Relaxed surfaces of Y3Ni (Pnma)

Miller indices refer to the conventional cell with roughly a = 6.9 Å, b = 9.8 Å, c = 6.3 Å. A slab's termination, or an adsorbate's site, needn't be the most stable one. Unless it was free, the lattice is the bulk crystal's, which may come from another functional.

A (010) slab with O added as an adsorbate (Ni4OY12), relaxed in RPBE with the first 10 atoms held:
17
Lattice="6.4376 0 0 0 6.961 0 0 0 23.7563" pbc="T T F"
Y 1.133 2.29 6.591
Y 2.086 5.771 6.591
Y 4.197 3.234 8.12
Y 5.459 6.715 8.12
Ni 2.776 0.786 8.257
Ni 0.442 4.266 8.257
Y 1.148 2.195 10.033
Y 2.071 5.676 10.033
Y 4.366 1.285 11.224
Y 5.29 4.766 11.224
Ni 6.185 2.719 12.84
Ni 3.637 6.21 12.928
Y 0.951 0.26 13.04
Y 2.28 3.768 13.335
Y 4.358 1.285 14.69
Y 5.21 4.63 14.715
O 3.61 3.25 15.064
